Relaxed structures: Fm-3m Cu(110) on I4/mcm Mo5Ge3(110)

4 cells of Cu(110) on 1 of Mo5Ge3(110), with [1-10] along [001]; the film is strained by −1.9% and −2.6% in the plane and +2.4% along its normal. The learned potential PET-MAD placed the film on the substrate, for up to three pairs of terminations. DFT then relaxed up to 6 Å on each side of the interface, with the rest of the substrate held and the rest of the film rigid, and the same atoms of each slab alone.

The interface (40 Cu, 12 Ge and 20 Mo atoms), relaxed in r2SCAN+rVV10:
72
Lattice="4.953 0 0 2.4765 6.952 0 0 0 40.32" pbc="T T F"
Ge 3.71 0.004 7.293
Ge 3.71 6.951 7.288
Ge 4.959 3.475 8.254
Mo 2.476 2.094 8.409
Mo 2.477 4.859 8.409
Mo 4.951 1.11 9.391
Mo 4.955 5.843 9.397
Mo 3.725 3.475 10.729
Mo 6.177 3.477 10.731
Ge 2.473 1.118 10.755
Ge 2.478 5.837 10.755
Mo 4.951 1.07 12.108
Mo 4.953 5.882 12.106
Mo 2.477 2.135 13.149
Ge 4.953 3.476 13.068
Mo 2.477 4.817 13.149
Ge 1.238 0 14.208
Ge 3.715 0 14.208
Mo 4.941 2.129 15.267
Ge 2.477 3.477 15.327
Mo 4.965 4.823 15.267
Mo 2.494 1.076 16.355
Mo 2.46 5.879 16.356
Mo 3.717 3.475 17.644
Mo 6.19 3.479 17.644
Ge 4.98 1.125 17.668
Ge 4.927 5.83 17.666
Mo 2.523 1.029 19.067
Mo 2.43 5.925 19.068
Mo 4.933 2.12 19.993
Ge 2.479 3.476 19.971
Mo 4.979 4.836 19.992
Cu 1.24 0.001 21.273
Cu 3.716 0.002 21.312
Cu 3.734 3.481 21.953
Cu 6.177 3.483 21.953
Cu 4.959 1.557 22.849
Cu 2.476 1.581 22.883
Cu 2.482 5.38 22.888
Cu 4.951 5.405 22.852
Cu 1.241 0.007 24.294
Cu 3.717 0.007 24.288
Cu 1.246 3.483 24.29
Cu 3.711 3.479 24.29
Cu 2.474 1.743 25.544
Cu 4.953 1.747 25.535
Cu 2.483 5.221 25.543
Cu 4.957 5.216 25.534
Cu 1.24 0.006 26.848
Cu 3.717 0.006 26.843
Cu 1.242 3.482 26.844
Cu 3.716 3.481 26.844
Cu 2.479 1.744 28.146
Cu 4.955 1.744 28.146
Cu 2.479 5.22 28.146
Cu 4.955 5.22 28.146
Cu 1.241 0.006 29.411
Cu 3.717 0.006 29.411
Cu 1.241 3.482 29.411
Cu 3.717 3.482 29.411
Cu 2.483 1.744 30.678
Cu 4.959 1.744 30.678
Cu 2.483 5.22 30.678
Cu 4.959 5.22 30.678
Cu 1.244 0.004 31.986
Cu 3.72 0.004 31.986
Cu 1.243 3.48 31.986
Cu 3.72 3.48 31.986
Cu 2.482 1.742 33.172
Cu 4.958 1.742 33.172
Cu 2.482 5.218 33.172
Cu 4.958 5.218 33.172

The slab of I4/mcm Mo5Ge3(110) alone (12 Ge and 20 Mo atoms), relaxed in r2SCAN+rVV10:
32
Lattice="4.953 0 0 2.4765 6.952 0 0 0 25.92" pbc="T T F"
Ge 3.71 0.004 6.529
Ge 3.71 6.951 6.524
Ge 4.959 3.475 7.49
Mo 2.476 2.094 7.644
Mo 2.477 4.859 7.645
Mo 4.951 1.11 8.627
Mo 4.955 5.843 8.632
Ge 2.473 1.118 9.991
Mo 3.725 3.475 9.965
Mo 6.177 3.477 9.966
Ge 2.478 5.837 9.99
Mo 4.951 1.07 11.343
Mo 4.953 5.882 11.342
Ge 4.953 3.476 12.304
Mo 2.477 2.135 12.385
Mo 2.477 4.817 12.385
Ge 1.238 0 13.444
Ge 3.715 0 13.444
Mo 4.95 2.135 14.523
Mo 4.956 4.817 14.523
Ge 2.477 3.476 14.58
Mo 2.495 1.065 15.602
Mo 2.458 5.886 15.602
Ge 4.982 1.124 16.919
Mo 1.252 3.475 16.93
Mo 3.701 3.477 16.931
Ge 4.924 5.827 16.919
Mo 2.519 1.094 18.193
Mo 2.433 5.857 18.193
Mo 4.96 2.279 19.152
Mo 4.945 4.675 19.152
Ge 2.476 3.476 19.539

The strained slab of Fm-3m Cu(110) alone (40 Cu atoms), relaxed in r2SCAN+rVV10:
40
Lattice="4.953 0 0 2.4765 6.952 0 0 0 25.6" pbc="T T F"
Cu 1.241 0.008 7.05
Cu 3.717 0.008 7.05
Cu 1.241 3.484 7.05
Cu 3.717 3.484 7.05
Cu 2.479 1.746 8.235
Cu 4.955 1.746 8.235
Cu 2.479 5.222 8.235
Cu 4.955 5.222 8.235
Cu 1.24 0.008 9.555
Cu 3.717 0.008 9.555
Cu 3.717 3.484 9.555
Cu 6.193 3.484 9.555
Cu 2.478 1.746 10.831
Cu 4.955 1.746 10.831
Cu 2.478 5.222 10.831
Cu 4.955 5.222 10.831
Cu 1.24 0.008 12.134
Cu 3.716 0.008 12.134
Cu 3.716 3.484 12.134
Cu 6.192 3.484 12.134
Cu 2.477 1.746 13.437
Cu 4.954 1.746 13.437
Cu 2.477 5.222 13.437
Cu 4.954 5.222 13.437
Cu 1.24 0.008 14.702
Cu 3.716 0.008 14.702
Cu 3.716 3.484 14.702
Cu 6.193 3.484 14.702
Cu 2.481 1.746 15.969
Cu 4.958 1.746 15.969
Cu 2.481 5.222 15.969
Cu 4.958 5.222 15.969
Cu 1.242 0.007 17.277
Cu 3.719 0.007 17.277
Cu 1.242 3.483 17.277
Cu 3.719 3.483 17.277
Cu 2.48 1.745 18.463
Cu 4.957 1.745 18.463
Cu 2.48 5.221 18.463
Cu 4.957 5.221 18.463

The interface (40 Cu, 12 Ge and 20 Mo atoms), relaxed in r2SCAN+rVV10:
72
Lattice="4.953 0 0 2.4765 6.952 0 0 0 40.32" pbc="T T F"
Ge 3.707 0 7.065
Ge 4.962 3.472 7.831
Mo 2.499 2.094 8.076
Mo 2.456 4.859 8.079
Mo 5.069 1.089 8.992
Mo 4.838 5.86 9
Mo 3.731 3.465 10.323
Mo 6.174 3.487 10.326
Ge 2.513 1.117 10.389
Ge 2.438 5.838 10.388
Mo 4.955 1.069 11.71
Mo 4.948 5.884 11.709
Ge 4.953 3.476 12.68
Mo 2.477 2.135 12.761
Mo 2.477 4.817 12.761
Ge 1.238 0 13.82
Ge 3.715 0 13.82
Mo 4.953 2.135 14.879
Mo 4.953 4.817 14.879
Ge 2.477 3.476 14.961
Mo 2.507 1.084 15.969
Mo 2.445 5.871 15.968
Ge 4.984 1.115 17.282
Mo 1.254 3.474 17.295
Mo 3.699 3.479 17.295
Ge 4.92 5.84 17.276
Mo 2.546 1.075 18.669
Mo 2.405 5.874 18.665
Mo 4.901 2.163 19.59
Mo 5.007 4.79 19.577
Ge 2.477 3.474 19.746
Ge 3.711 6.939 20.669
Cu 2.555 1.829 21.613
Cu 2.366 5.101 21.62
Cu 4.976 1.709 22.06
Cu 4.893 5.187 22.057
Cu 6.169 6.927 23.148
Cu 3.682 3.429 23.157
Cu 6.189 3.474 23.153
Cu 3.695 6.924 23.196
Cu 2.452 1.713 24.399
Cu 2.459 5.188 24.4
Cu 4.931 1.722 24.51
Cu 4.934 5.178 24.511
Cu 6.179 3.449 25.747
Cu 3.684 3.451 25.748
Cu 3.694 6.926 25.748
Cu 6.17 6.927 25.734
Cu 2.458 1.707 27.023
Cu 4.928 1.714 27.049
Cu 2.452 5.194 27.023
Cu 4.935 5.187 27.049
Cu 3.693 3.45 28.341
Cu 6.17 3.45 28.341
Cu 3.693 6.926 28.341
Cu 6.17 6.926 28.341
Cu 2.455 1.712 29.606
Cu 4.932 1.712 29.606
Cu 2.455 5.188 29.606
Cu 4.932 5.188 29.606
Cu 3.697 3.45 30.873
Cu 6.174 3.45 30.873
Cu 3.697 6.926 30.873
Cu 6.173 6.926 30.873
Cu 2.458 1.711 32.181
Cu 4.934 1.711 32.181
Cu 2.458 5.187 32.181
Cu 4.934 5.187 32.181
Cu 3.696 3.449 33.367
Cu 6.173 3.449 33.367
Cu 3.696 6.925 33.367
Cu 6.173 6.925 33.367

The slab of I4/mcm Mo5Ge3(110) alone (12 Ge and 20 Mo atoms), relaxed in r2SCAN+rVV10:
32
Lattice="4.953 0 0 2.4765 6.952 0 0 0 26.88" pbc="T T F"
Ge 3.707 0 6.685
Ge 4.962 3.472 7.452
Mo 2.499 2.094 7.696
Mo 2.456 4.859 7.699
Mo 5.069 1.089 8.612
Mo 4.838 5.86 8.62
Mo 3.731 3.465 9.943
Mo 6.174 3.487 9.947
Ge 2.513 1.117 10.009
Ge 2.438 5.838 10.009
Mo 4.955 1.069 11.33
Mo 4.948 5.884 11.329
Ge 4.953 3.476 12.3
Mo 2.477 2.135 12.381
Mo 2.477 4.817 12.381
Ge 1.238 0 13.441
Ge 3.715 0 13.441
Mo 4.953 2.135 14.5
Mo 4.953 4.817 14.5
Ge 2.477 3.476 14.581
Mo 2.513 1.08 15.581
Mo 2.44 5.872 15.581
Ge 5.003 1.127 16.876
Mo 1.256 3.458 16.941
Mo 3.697 3.495 16.941
Ge 4.904 5.825 16.876
Mo 2.626 1.057 18.26
Mo 2.328 5.895 18.259
Mo 4.965 2.112 19.167
Mo 4.94 4.838 19.166
Ge 2.476 3.476 19.452
Ge 1.238 0 20.183

The interface (40 Cu, 12 Ge and 20 Mo atoms), relaxed in r2SCAN+rVV10:
72
Lattice="4.953 0 0 2.4765 6.952 0 0 0 40.32" pbc="T T F"
Ge 4.96 3.475 7.392
Mo 2.48 2.276 7.671
Mo 2.482 4.679 7.673
Mo 4.955 1.153 8.569
Mo 4.956 5.801 8.573
Ge 2.473 1.099 9.881
Mo 3.724 3.475 9.855
Mo 6.177 3.477 9.854
Ge 2.476 5.855 9.881
Mo 4.951 1.083 11.212
Mo 4.954 5.869 11.21
Ge 4.952 3.477 12.215
Mo 2.477 2.139 12.262
Mo 2.477 4.812 12.263
Ge 1.238 0 13.338
Ge 3.715 0 13.338
Mo 4.953 2.135 14.397
Mo 4.953 4.817 14.397
Ge 2.477 3.476 14.478
Mo 2.493 1.058 15.478
Mo 2.461 5.894 15.478
Ge 4.963 1.135 16.799
Mo 1.258 3.475 16.807
Mo 3.696 3.477 16.807
Ge 4.944 5.816 16.798
Mo 2.494 1.091 18.161
Mo 2.46 5.859 18.161
Mo 4.928 2.197 19.135
Mo 4.98 4.753 19.133
Ge 2.477 3.475 19.25
Ge 3.716 6.949 20.262
Ge 6.192 6.949 20.27
Cu 2.478 1.988 21.29
Cu 2.477 4.958 21.294
Cu 4.95 1.774 21.701
Cu 4.959 5.166 21.7
Cu 3.718 6.947 22.837
Cu 6.194 6.945 22.843
Cu 1.249 3.469 22.887
Cu 3.708 3.47 22.887
Cu 2.482 1.72 24.096
Cu 2.477 5.221 24.095
Cu 4.957 1.734 24.188
Cu 4.954 5.206 24.188
Cu 1.25 3.468 25.441
Cu 3.709 3.473 25.441
Cu 3.718 6.946 25.418
Cu 6.194 6.946 25.417
Cu 2.48 1.724 26.706
Cu 4.955 1.73 26.734
Cu 2.479 5.216 26.706
Cu 4.958 5.21 26.734
Cu 1.241 3.47 28.023
Cu 3.718 3.47 28.023
Cu 3.718 6.946 28.023
Cu 6.194 6.946 28.023
Cu 2.48 1.732 29.288
Cu 4.957 1.732 29.288
Cu 2.48 5.208 29.288
Cu 4.957 5.208 29.288
Cu 1.245 3.47 30.555
Cu 3.722 3.47 30.555
Cu 3.722 6.946 30.555
Cu 6.198 6.946 30.555
Cu 2.482 1.73 31.863
Cu 4.959 1.73 31.863
Cu 2.482 5.207 31.863
Cu 4.959 5.207 31.863
Cu 1.244 3.468 33.049
Cu 3.721 3.468 33.049
Cu 3.721 6.945 33.049
Cu 6.197 6.945 33.049

The slab of I4/mcm Mo5Ge3(110) alone (12 Ge and 20 Mo atoms), relaxed in r2SCAN+rVV10:
32
Lattice="4.953 0 0 2.4765 6.952 0 0 0 25.92" pbc="T T F"
Ge 4.96 3.475 6.53
Mo 2.48 2.276 6.809
Mo 2.482 4.679 6.811
Mo 4.955 1.153 7.707
Mo 4.956 5.801 7.711
Ge 2.473 1.099 9.019
Mo 3.724 3.475 8.993
Mo 6.177 3.477 8.992
Ge 2.476 5.855 9.019
Mo 4.951 1.083 10.35
Mo 4.954 5.869 10.348
Mo 2.477 2.139 11.4
Ge 4.952 3.477 11.353
Mo 2.477 4.812 11.401
Ge 1.238 0 12.476
Ge 3.715 0 12.476
Mo 4.953 2.135 13.535
Mo 4.953 4.817 13.535
Ge 2.477 3.476 13.616
Mo 2.496 1.06 14.601
Mo 2.457 5.892 14.601
Ge 4.969 1.143 15.936
Ge 4.937 5.808 15.936
Mo 1.259 3.475 15.971
Mo 3.694 3.477 15.971
Mo 2.505 1.111 17.244
Mo 2.448 5.841 17.244
Mo 4.925 2.159 18.275
Mo 4.981 4.793 18.275
Ge 2.477 3.476 18.475
Ge 1.238 0 19.317
Ge 3.715 0 19.367
